Relaxed structures: I4/mmm Ca4As2O(001) on P3221 SiO2(10-11)

5 cells of Ca4As2O(001) on 3 of SiO2(10-11), with [120] along [1-10-1]; the film is strained by +2.1% and −4.5% in the plane and +0.8% along its normal. The learned potential PET-MAD placed the film on the substrate, for up to three pairs of terminations. DFT then relaxed up to 6 Å on each side of the interface, with the rest of the substrate held and the rest of the film rigid, and the same atoms of each slab alone.

The interface (30 As, 60 Ca, 123 O and 54 Si atoms), relaxed in r2SCAN+rVV10:
267
Lattice="-7.311 -6.8404 0 7.311 -6.8404 0 0 0 56" pbc="T T F"
O -4.094 -6.699 7.525
O 0.78 -6.699 7.525
O 5.654 -6.699 7.525
O -1.694 -8.196 7.672
O 3.18 -8.196 7.672
O 0.743 -1.355 7.672
Si -2.732 -6.988 8.136
Si 2.142 -6.988 8.136
Si 7.016 -6.988 8.136
O -3.172 -10.365 8.257
O 1.702 -10.365 8.257
O -0.735 -3.524 8.257
Si -1.994 -9.377 8.715
Si 2.88 -9.377 8.715
Si 0.443 -2.537 8.715
O 0.51 -12.634 8.87
O -1.927 -5.794 8.87
O 2.947 -5.794 8.87
Si 0.67 -11.102 9.263
O -0.741 -10.239 9.28
Si -1.767 -4.262 9.263
Si 3.107 -4.262 9.263
O -3.178 -3.399 9.28
O 1.696 -3.399 9.28
O -2.891 -8.199 9.714
O 1.983 -8.199 9.714
O -0.454 -1.358 9.714
O 1.455 -11.072 10.712
O -0.982 -4.232 10.712
O 3.892 -4.232 10.712
Si -3.702 -7.757 11.104
Si 1.172 -7.757 11.104
Si 6.046 -7.757 11.104
O -3.898 -6.143 11.083
O 0.976 -6.143 11.083
O 5.85 -6.143 11.083
O -5.158 -8.42 11.305
O -0.284 -8.42 11.305
O 4.59 -8.42 11.305
Si -4.792 -4.936 11.722
Si 0.082 -4.936 11.722
Si 4.956 -4.936 11.722
O -1.33 -10.636 12.301
O -2.744 -8.309 12.28
O 2.13 -8.309 12.28
O -3.767 -3.795 12.301
O 1.107 -3.795 12.301
O -0.307 -1.468 12.28
Si -1.305 -9.024 12.428
Si 3.569 -9.024 12.428
Si 1.132 -2.183 12.428
O -5.636 -5.576 12.938
O -0.762 -5.576 12.938
O 4.112 -5.576 12.938
O -0.762 -8.64 13.896
O 4.112 -8.64 13.896
O 1.675 -1.8 13.896
Si 1.132 -12.033 14.406
Si -1.305 -5.192 14.406
Si 3.569 -5.192 14.406
O 1.107 -10.421 14.533
O -1.33 -3.581 14.533
O 3.544 -3.581 14.533
O -0.345 -12.648 14.601
O -2.782 -5.807 14.601
O 2.092 -5.807 14.601
Si -4.701 -9.226 15.078
Si 0.173 -9.226 15.078
Si -2.264 -2.385 15.078
O -3.767 -8.031 15.623
O 1.107 -8.031 15.623
O 5.981 -8.031 15.623
O -5.219 -5.804 15.554
O -0.345 -5.804 15.554
O 4.529 -5.804 15.554
Si -3.742 -6.419 15.749
Si 1.132 -6.419 15.749
Si 6.006 -6.419 15.749
O -0.762 -9.812 16.259
O 4.112 -9.812 16.259
O 1.675 -2.971 16.259
O -0.762 -12.876 17.218
O -3.199 -6.035 17.218
O 1.675 -6.035 17.218
Si -1.305 -9.428 17.728
Si 3.569 -9.428 17.728
Si 1.132 -2.588 17.728
O -2.782 -10.043 17.923
O 2.092 -10.043 17.923
O -6.204 -7.816 17.854
O -1.33 -7.816 17.854
O 3.544 -7.816 17.854
O -0.345 -3.202 17.923
Si 0.173 -13.462 18.399
Si -2.264 -6.621 18.399
Si 2.61 -6.621 18.399
O 1.107 -12.267 18.944
O -0.345 -10.04 18.876
O -1.33 -5.426 18.944
O 3.544 -5.426 18.944
O -2.782 -3.2 18.876
O 2.092 -3.2 18.876
Si 1.132 -10.655 19.071
Si -1.305 -3.814 19.071
Si 3.569 -3.814 19.071
O -3.199 -7.207 19.581
O 1.675 -7.207 19.581
O 6.549 -7.207 19.581
O -3.199 -10.271 20.539
O 1.675 -10.271 20.539
O -0.762 -3.431 20.539
Si -3.809 -6.897 21.035
Si 1.109 -6.806 21.013
O -5.252 -7.597 21.073
O -0.409 -7.335 21.1
Si 6.003 -6.843 21.073
O 1.2 -5.192 21.088
O -1.438 -12.083 21.314
O 4.54 -7.49 21.318
O -3.985 -5.323 21.347
Si 0.242 -4.033 21.662
Si 2.48 -10.877 21.805
Si -2.275 -10.777 21.764
O -2.823 -7.525 22.149
O 2.019 -7.507 22.149
O 3.532 -9.736 22.212
O -1.223 -9.618 22.173
O -0.28 -0.598 22.163
Si -1.291 -8 22.277
O 1.138 -2.86 22.294
Si 1.185 -1.246 22.341
Si 3.491 -8.131 22.368
O -0.586 -4.727 22.866
O 1.509 -11.195 23.09
O 4.084 -4.2 23.057
O -5.38 -7.624 23.68
O -0.678 -7.505 23.665
O 3.847 -7.881 23.917
O -1.202 -2.531 24.105
Si -1.013 -4.129 24.291
Si 3.76 -3.983 24.62
Si 1.262 -10.838 24.654
O -2.341 -4.912 24.724
Si 5.179 -8.211 24.792
O 5.974 -6.805 24.777
O 0.732 -9.334 24.874
O 2.562 -4.958 25.049
O -3.871 -9.282 25.082
Si -0.163 -7.977 25.112
Si -4.882 -7.943 25.201
O 0.342 -11.896 25.471
O -2.216 -11.267 25.502
O 2.669 -10.828 25.491
O 0.08 -4.361 25.494
O 1.002 -6.921 25.611
O -4.12 -6.535 25.68
Si -1.141 -12.511 25.905
Si -3.418 -5.054 25.916
Si 1.32 -5.353 26.035
O -1.36 -8.056 26.134
O 4.81 -8.716 26.239
O 1.178 -1.265 26.158
Ca 2.638 -8.735 26.823
Ca -0.333 -2.48 27.213
Ca -2.271 -9.798 27.279
Ca -5.685 -6.047 27.542
Ca -1.174 -6.883 28.069
As 6.07 -6.385 28.122
As -2.88 -4.41 28.089
As 1.529 -5.226 28.279
As 0.36 -9.5 28.514
As -4.034 -8.135 28.664
Ca 3.878 -6.037 30.205
Ca 2.451 -10.191 30.372
Ca -0.464 -11.505 30.524
O -1.174 -6.751 30.533
Ca -0.451 -4.69 30.546
Ca 2.463 -3.308 30.502
Ca -1.935 -8.851 30.639
Ca -6.263 -7.457 30.576
Ca 1.025 -7.497 30.573
Ca -3.423 -6.112 30.589
O 3.225 -8.106 30.725
O -5.6 -5.387 30.746
O 0.181 -2.621 30.682
Ca -1.957 -1.914 30.653
O -2.694 -10.913 30.802
As 0.255 -9.491 32.609
As -4.132 -8.123 32.609
As 6.104 -6.755 32.609
As 1.717 -5.387 32.609
As -2.669 -4.019 32.609
Ca -2.671 -10.86 33.14
Ca 3.178 -8.124 33.14
Ca -1.209 -6.756 33.14
Ca -5.595 -5.388 33.14
Ca 0.253 -2.651 33.14
Ca 0.253 -9.491 35.563
Ca -4.133 -8.123 35.563
Ca 6.102 -6.755 35.563
Ca 1.715 -5.387 35.563
Ca -2.671 -4.019 35.563
As -2.671 -10.86 36.095
As 3.178 -8.124 36.095
As -1.209 -6.756 36.095
As -5.595 -5.388 36.095
As 0.254 -2.651 36.095
Ca -0.478 -11.543 38.222
Ca 2.447 -10.175 38.225
O 0.253 -9.491 38.222
Ca -1.94 -8.807 38.225
O -4.134 -8.123 38.222
Ca -6.326 -7.439 38.225
Ca 0.984 -7.439 38.222
O 6.102 -6.755 38.222
Ca -3.403 -6.071 38.222
Ca 3.909 -6.071 38.225
O 1.715 -5.387 38.222
Ca -0.478 -4.703 38.225
O -2.671 -4.019 38.222
Ca 2.446 -3.335 38.222
Ca -1.94 -1.967 38.222
As -2.669 -10.859 40.351
As 3.18 -8.123 40.351
As -1.207 -6.755 40.351
As -5.594 -5.387 40.351
As 0.255 -2.651 40.351
Ca 0.253 -9.492 40.882
Ca -4.133 -8.124 40.882
Ca 6.102 -6.756 40.882
Ca 1.716 -5.388 40.882
Ca -2.671 -4.019 40.882
Ca -2.671 -10.859 43.305
Ca 3.178 -8.123 43.305
Ca -1.209 -6.755 43.305
Ca -5.596 -5.387 43.305
Ca 0.253 -2.651 43.305
As 0.253 -9.492 43.837
As -4.133 -8.124 43.837
As 6.102 -6.756 43.837
As 1.716 -5.388 43.837
As -2.671 -4.02 43.837
Ca 2.445 -10.178 45.949
Ca -1.941 -8.81 45.949
Ca -6.328 -7.442 45.949
Ca 3.907 -6.074 45.949
Ca -0.479 -4.705 45.949
Ca -0.479 -11.544 45.974
O -2.672 -10.861 46.021
O 3.177 -8.124 46.021
Ca 0.983 -7.44 45.974
O -1.21 -6.756 46.021
Ca -3.403 -6.072 45.974
O -5.597 -5.388 46.021
Ca 2.445 -3.336 45.974
O 0.252 -2.652 46.021
Ca -1.941 -1.968 45.974
As 0.253 -9.493 48.092
As -4.134 -8.125 48.092
As 6.101 -6.757 48.092
As 1.715 -5.389 48.092
As -2.672 -4.021 48.092
Ca -2.674 -10.855 48.505
Ca 3.175 -8.119 48.505
Ca -1.212 -6.751 48.505
Ca -5.598 -5.383 48.505
Ca 0.25 -2.647 48.505

The strained slab of I4/mmm Ca4As2O(001) alone (30 As, 60 Ca and 15 O atoms), relaxed in r2SCAN+rVV10:
105
Lattice="-7.311 -6.8404 0 7.311 -6.8404 0 0 0 33.6" pbc="T T F"
Ca -2.693 -10.841 6.513
Ca 3.16 -8.107 6.514
Ca -1.227 -6.739 6.516
Ca -5.615 -5.372 6.512
Ca 0.228 -2.633 6.515
As 0.236 -9.48 6.927
As -4.151 -8.111 6.927
As 6.083 -6.743 6.926
As 1.698 -5.375 6.927
As -2.688 -4.006 6.926
Ca -0.496 -11.531 9.039
O -2.689 -10.847 8.991
O 3.16 -8.111 8.995
Ca 0.967 -7.425 9.042
O -1.226 -6.742 8.992
Ca -3.421 -6.059 9.039
O -5.614 -5.375 8.992
Ca 2.428 -3.323 9.04
O 0.235 -2.638 8.991
Ca -1.959 -1.954 9.043
Ca 2.426 -10.164 9.075
Ca -1.961 -8.794 9.079
Ca -6.345 -7.427 9.079
Ca 3.891 -6.058 9.077
Ca -0.497 -4.69 9.077
As 0.237 -9.478 11.192
As -4.149 -8.11 11.192
As 6.086 -6.742 11.192
As 1.7 -5.374 11.192
As -2.687 -4.006 11.192
Ca -2.689 -10.847 11.723
Ca 3.16 -8.111 11.723
Ca -1.227 -6.742 11.723
Ca -5.613 -5.374 11.723
Ca 0.236 -2.638 11.723
Ca 0.235 -9.478 14.146
Ca -4.151 -8.11 14.146
Ca 6.084 -6.742 14.146
Ca 1.698 -5.374 14.146
Ca -2.689 -4.006 14.146
As -2.689 -10.847 14.678
As 3.16 -8.111 14.678
As -1.226 -6.743 14.678
As -5.613 -5.375 14.678
As 0.236 -2.638 14.678
Ca -0.496 -11.53 16.805
Ca 2.429 -10.162 16.808
O 0.235 -9.478 16.805
Ca -1.958 -8.794 16.808
O -4.151 -8.11 16.805
Ca -6.344 -7.426 16.808
Ca 0.966 -7.426 16.805
O 6.084 -6.742 16.805
Ca -3.42 -6.058 16.805
Ca 3.891 -6.058 16.808
O 1.698 -5.374 16.805
Ca -0.495 -4.69 16.808
O -2.689 -4.005 16.805
Ca 2.428 -3.322 16.805
Ca -1.958 -1.954 16.805
As -2.687 -10.846 18.934
As 3.162 -8.11 18.934
As -1.225 -6.742 18.934
As -5.612 -5.374 18.934
As 0.237 -2.638 18.934
Ca 0.236 -9.479 19.465
Ca -4.151 -8.111 19.465
Ca 6.084 -6.742 19.465
Ca 1.698 -5.374 19.465
Ca -2.689 -4.006 19.465
Ca -2.689 -10.846 21.888
Ca 3.16 -8.11 21.888
Ca -1.227 -6.742 21.888
Ca -5.613 -5.374 21.888
Ca 0.235 -2.638 21.888
As 0.236 -9.479 22.42
As -4.151 -8.111 22.42
As 6.085 -6.743 22.42
As 1.698 -5.375 22.42
As -2.689 -4.006 22.42
Ca 2.427 -10.165 24.532
Ca -1.959 -8.796 24.532
Ca -6.346 -7.428 24.532
Ca 3.89 -6.06 24.532
Ca -0.497 -4.692 24.532
Ca -0.497 -11.531 24.557
O -2.69 -10.847 24.604
O 3.159 -8.111 24.604
Ca 0.965 -7.427 24.557
O -1.228 -6.743 24.604
Ca -3.421 -6.059 24.557
O -5.614 -5.375 24.604
Ca 2.428 -3.322 24.557
O 0.234 -2.639 24.604
Ca -1.959 -1.954 24.557
As 0.235 -9.48 26.674
As -4.152 -8.112 26.674
As 6.084 -6.744 26.674
As 1.697 -5.376 26.674
As -2.69 -4.008 26.674
Ca -2.692 -10.842 27.088
Ca 3.157 -8.106 27.088
Ca -1.23 -6.738 27.088
Ca -5.616 -5.37 27.088
Ca 0.233 -2.634 27.088

The interface (30 As, 60 Ca, 123 O and 54 Si atoms), relaxed in r2SCAN+rVV10:
267
Lattice="-7.311 -6.8404 0 7.311 -6.8404 0 0 0 56" pbc="T T F"
O -0.618 -11.086 6.943
O -3.055 -4.245 6.943
O 1.819 -4.245 6.943
Si -1.241 -10.576 8.236
Si -3.678 -3.736 8.236
Si 1.196 -3.736 8.236
O -1.223 -8.845 8.435
O 3.651 -8.845 8.435
O 1.214 -2.004 8.435
O -2.802 -10.886 8.623
O 2.072 -10.886 8.623
O -0.365 -4.046 8.623
Si -1.845 -7.809 9.398
Si 3.029 -7.809 9.398
Si 0.592 -0.969 9.398
O -6.16 -6.359 9.494
O -1.286 -6.359 9.494
O 3.588 -6.359 9.494
O -0.416 -11.012 9.632
O -2.853 -4.172 9.632
O 2.021 -4.172 9.632
Si 1.095 -11.535 9.685
Si -1.342 -4.695 9.685
Si 3.532 -4.695 9.685
O -3.141 -8.167 10.241
O 1.733 -8.167 10.241
O -0.704 -1.326 10.241
O 1.631 -11.27 11.192
O -0.806 -4.429 11.192
O 4.068 -4.429 11.192
Si -3.751 -7.775 11.715
Si 1.123 -7.775 11.715
Si 5.997 -7.775 11.715
O -5.261 -8.377 11.81
O -0.387 -8.377 11.81
O 4.487 -8.377 11.81
O -3.767 -6.181 11.818
O 1.107 -6.181 11.818
O 5.981 -6.181 11.818
Si -4.716 -4.979 12.344
Si 0.158 -4.979 12.344
Si 5.032 -4.979 12.344
O -2.799 -8.429 12.83
O 2.075 -8.429 12.83
O -0.362 -1.588 12.83
O -1.33 -10.636 12.889
O -3.767 -3.795 12.889
O 1.107 -3.795 12.889
Si -1.305 -9.024 13.016
Si 3.569 -9.024 13.016
Si 1.132 -2.183 13.016
O -5.636 -5.576 13.526
O -0.762 -5.576 13.526
O 4.112 -5.576 13.526
O -0.762 -8.64 14.484
O 4.112 -8.64 14.484
O 1.675 -1.8 14.484
Si 1.132 -12.033 14.994
Si -1.305 -5.192 14.994
Si 3.569 -5.192 14.994
O 1.107 -10.421 15.121
O -1.33 -3.581 15.121
O 3.544 -3.581 15.121
O -0.345 -12.648 15.189
O -2.782 -5.807 15.189
O 2.092 -5.807 15.189
Si -4.701 -9.226 15.666
Si 0.173 -9.226 15.666
Si -2.264 -2.385 15.666
O -5.219 -5.804 16.142
O -0.345 -5.804 16.142
O 4.529 -5.804 16.142
O -3.767 -8.031 16.211
O 1.107 -8.031 16.211
O 5.981 -8.031 16.211
Si -3.742 -6.419 16.337
Si 1.132 -6.419 16.337
Si 6.006 -6.419 16.337
O -0.762 -9.812 16.847
O 4.112 -9.812 16.847
O 1.675 -2.971 16.847
O -0.762 -12.876 17.805
O -3.199 -6.035 17.805
O 1.675 -6.035 17.805
Si -1.305 -9.428 18.316
Si 3.569 -9.428 18.316
Si 1.132 -2.588 18.316
O -6.204 -7.816 18.442
O -1.33 -7.816 18.442
O 3.544 -7.816 18.442
O -2.782 -10.043 18.511
O 2.092 -10.043 18.511
O -0.345 -3.202 18.511
Si 0.173 -13.462 18.987
Si -2.264 -6.621 18.987
Si 2.61 -6.621 18.987
O 1.107 -12.267 19.532
O -0.345 -10.04 19.464
O -1.33 -5.426 19.532
O 3.544 -5.426 19.532
O -2.782 -3.2 19.464
O 2.092 -3.2 19.464
Si 1.132 -10.655 19.659
Si -1.305 -3.814 19.659
Si 3.569 -3.814 19.659
O -3.199 -7.207 20.169
O 1.675 -7.207 20.169
O 6.549 -7.207 20.169
O -3.199 -10.271 21.127
O 1.675 -10.271 21.127
O -0.762 -3.431 21.127
O -5.159 -7.622 21.682
Si -3.718 -6.908 21.655
Si 6.073 -6.872 21.683
Si 1.228 -6.836 21.705
O -1.394 -12.113 21.768
O -3.873 -5.31 21.841
O 1.143 -5.219 21.765
O 4.696 -7.576 22.104
O -0.211 -7.372 22.204
Si 2.572 -10.889 22.325
Si -2.213 -10.834 22.276
Si 0.171 -4.041 22.285
O -1.141 -9.702 22.639
O -2.735 -7.549 22.764
O 2.269 -7.426 22.781
O -0.183 -0.557 22.774
O 3.558 -9.76 22.901
O 1.105 -2.886 22.894
Si 1.24 -1.282 22.907
Si -1.287 -8.167 23.117
Si 3.638 -8.171 23.169
O -0.918 -4.533 23.344
O 1.52 -11.3 23.479
O 4.228 -4.327 23.588
O -5.36 -7.695 24.269
O -1.146 -8.221 24.744
O -2.995 -5.247 24.683
O 2.067 -5.07 24.721
O 3.966 -7.984 24.76
Si -1.574 -4.488 24.8
O -0.445 -12.117 24.916
Si 0.976 -11.334 24.966
Si 3.462 -4.306 24.989
O 1.145 -7.421 25.401
O -1.648 -2.99 25.441
O 0.697 -9.915 25.724
O -4.089 -9.702 25.657
Si 1.093 -5.847 25.745
O -0.464 -5.316 25.669
Si -5.115 -8.302 25.783
Si -0.016 -8.431 25.926
O -5.252 -5.14 26.008
Si 4.82 -8.566 26.06
Si -3.67 -5.711 26.118
O 4.407 -5.153 26.073
O -3.763 -7.332 26.199
Si 5.937 -5.716 26.159
O 5.946 -7.343 26.269
O -2.777 -5.013 27.2
O 1.434 -5.598 27.252
O -0.588 -12.021 27.482
Ca 1.453 -10.761 28
Ca -3.427 -8.812 28.049
Ca -0.753 -5.011 27.972
Ca 0.259 -0.874 28.091
As 4.102 -8.83 28.341
As -0.473 -8.204 28.259
Ca 3.099 -5.945 28.482
As -1.483 -11.804 29.245
As -4.72 -6.336 29.222
As 1.418 -3.384 29.233
Ca 2.111 -8.342 30.84
Ca -2.376 -6.928 30.926
O 2.848 -6.274 30.95
Ca -0.78 -2.847 31.009
Ca -0.806 -9.652 31.073
Ca -3.759 -4.266 31.07
Ca 0.659 -12.435 31.192
Ca -5.233 -8.279 31.246
Ca 5.052 -6.987 31.17
Ca 0.665 -5.516 31.226
O -1.529 -4.914 31.197
Ca 3.507 -4.127 31.153
O 1.392 -10.323 31.286
O -2.962 -8.979 31.354
O -0.146 -0.808 31.45
As -1.547 -11.729 33.194
As 4.302 -8.993 33.194
As -0.085 -7.625 33.194
As -4.472 -6.257 33.194
As 1.377 -3.521 33.194
Ca 1.376 -10.361 33.725
Ca -3.011 -8.993 33.725
Ca 2.838 -6.257 33.725
Ca -1.549 -4.889 33.725
Ca -0.087 -0.785 33.725
Ca -1.549 -11.729 36.148
Ca 4.3 -8.993 36.148
Ca -0.087 -7.625 36.148
Ca -4.473 -6.257 36.148
Ca 1.375 -3.521 36.148
As 1.376 -10.362 36.681
As -3.011 -8.994 36.681
As 2.838 -6.257 36.681
As -1.549 -4.889 36.681
As -0.086 -0.785 36.681
Ca 0.645 -12.413 38.81
O -1.549 -11.729 38.808
Ca -0.818 -9.677 38.808
O 4.3 -8.993 38.808
Ca -5.205 -8.309 38.808
Ca 2.107 -8.309 38.81
O -0.087 -7.625 38.808
Ca -2.28 -6.941 38.81
Ca 5.031 -6.941 38.808
O -4.473 -6.256 38.808
Ca 0.644 -5.573 38.808
Ca -3.743 -4.205 38.808
Ca 3.569 -4.205 38.81
O 1.375 -3.52 38.808
Ca -0.818 -2.837 38.81
As 1.377 -10.361 40.937
As -3.009 -8.993 40.937
As 2.84 -6.257 40.937
As -1.547 -4.888 40.937
As -0.085 -0.784 40.937
Ca -1.549 -11.73 41.468
Ca 4.3 -8.993 41.468
Ca -0.087 -7.625 41.468
Ca -4.473 -6.257 41.468
Ca 1.376 -3.521 41.468
Ca 1.375 -10.361 43.891
Ca -3.011 -8.993 43.891
Ca 2.838 -6.257 43.891
Ca -1.549 -4.889 43.891
Ca -0.087 -0.784 43.891
As -1.549 -11.73 44.423
As 4.3 -8.994 44.423
As -0.086 -7.625 44.423
As -4.473 -6.257 44.423
As 1.376 -3.521 44.423
Ca 0.643 -12.416 46.535
Ca 2.105 -8.311 46.535
Ca -2.281 -6.943 46.535
Ca 3.567 -4.207 46.535
Ca -0.819 -2.839 46.535
O 1.374 -10.362 46.607
Ca -0.819 -9.678 46.56
O -3.012 -8.994 46.607
Ca -5.206 -8.31 46.56
Ca 5.03 -6.942 46.56
O 2.837 -6.258 46.607
Ca 0.643 -5.574 46.56
O -1.55 -4.89 46.607
Ca -3.743 -4.205 46.56
O -0.088 -0.786 46.607
As -1.55 -11.731 48.677
As 4.299 -8.995 48.677
As -0.088 -7.627 48.677
As -4.474 -6.258 48.677
As 1.375 -3.522 48.677
Ca 1.373 -10.357 49.09
Ca -3.014 -8.989 49.09
Ca 2.835 -6.253 49.09
Ca -1.552 -4.885 49.09
Ca -0.09 -0.781 49.09
